Relaxed surfaces of PaSr2N3 (C2/m)

Miller indices refer to the conventional cell with roughly a = 6.2 Å, b = 10.8 Å, c = 6.2 Å, beta = 109.5°. A slab's termination, or an adsorbate's site, needn't be the most stable one. Unless it was free, the lattice is the bulk crystal's, which may come from another functional.

A (10-1) slab (24 N, 8 Pa and 16 Sr atoms), relaxed in r2SCAN+rVV10:
48
Lattice="7.3153 0 0 0 10.9027 0 0 0 23.7527" pbc="T T F"
Sr 0.015 5.451 7.928
Sr 3.718 5.451 7.947
N 5.921 0 8.048
Sr 3.658 1.795 7.956
N 1.602 3.321 8.035
N 1.602 7.582 8.035
Sr 3.658 9.108 7.956
N 1.511 0 8.126
Pa 0.038 1.808 8.095
Pa 0.038 9.095 8.095
N 5.611 3.425 8.314
N 5.611 7.478 8.314
N 7.211 1.983 10.313
N 7.211 8.92 10.313
N 4 5.451 10.433
Sr 1.891 0 10.619
Sr 5.511 0 10.619
Pa 5.499 3.633 10.569
Sr 1.847 3.671 10.571
N 6.978 5.451 10.582
Sr 1.847 7.231 10.571
Pa 5.499 7.27 10.569
N 3.82 2.006 10.851
N 3.82 8.896 10.851
N 5.398 3.445 12.901
N 5.398 7.458 12.901
Sr 0.012 5.451 13.134
Sr 3.707 5.451 13.133
N 2.24 0 13.17
Sr 0.056 1.78 13.182
Pa 3.72 1.819 13.184
Sr 0.056 9.123 13.182
Pa 3.72 9.084 13.184
N 5.219 0 13.32
N 2.007 3.469 13.44
N 2.007 7.434 13.44
N 3.607 2.027 15.438
N 3.607 8.876 15.438
N 0.392 5.451 15.627
N 0.302 2.13 15.718
Pa 1.865 3.643 15.658
N 3.298 5.451 15.704
Pa 1.865 7.259 15.658
N 0.302 8.772 15.718
Sr 1.889 0 15.824
Sr 5.501 0 15.805
Sr 5.561 3.657 15.797
Sr 5.561 7.246 15.797

A (131) slab (24 N, 8 Pa and 16 Sr atoms), relaxed in r2SCAN+rVV10:
48
Lattice="8.1715 0 0 -3.338 9.7872 0 0 0 23.7229" pbc="T T F"
Sr 3.634 1.234 7.922
Sr 1.98 6.151 7.944
Sr 3.581 9.391 7.943
N 1.264 0.032 8.024
Sr 0.333 2.906 7.954
N 3.115 3.858 8.045
N -0.848 5.476 8.025
Pa 5.216 4.523 8.091
N 4.724 6.786 8.114
Pa -1.343 7.762 8.086
N 6.071 2.33 8.299
N 0.89 8.443 8.315
N 5.269 4.303 10.308
N -1.157 7.852 10.317
N 3.252 9.558 10.468
Sr 1.181 0.439 10.561
N 3.952 1.095 10.57
Pa 6.066 2.055 10.557
Sr 2.762 3.678 10.564
Sr -0.479 5.316 10.592
Sr 4.396 6.981 10.62
Pa 1.125 8.593 10.565
N 0.11 2.761 10.778
N 1.918 6.402 10.823
N 6.265 2.201 12.945
N 1.119 8.346 12.9
Sr -1.359 7.768 13.103
Sr 3.516 9.432 13.131
Sr 3.613 1.284 13.159
Pa 0.309 2.906 13.166
N 2.423 3.867 13.153
Sr 5.194 4.523 13.162
Pa 1.912 6.155 13.158
N -0.215 5.19 13.255
N 1.106 0.658 13.415
N 4.194 6.897 13.406
N 0.305 2.631 15.424
N 2.147 6.306 15.408
Pa 1.159 0.439 15.632
Pa 4.38 6.986 15.637
N -1.687 7.962 15.608
N 3.26 1.104 15.678
N 5.111 4.929 15.699
N 3.885 9.272 15.697
Sr 6.042 2.055 15.768
Sr 2.741 3.727 15.801
Sr -0.544 5.357 15.78
Sr 1.057 8.598 15.779
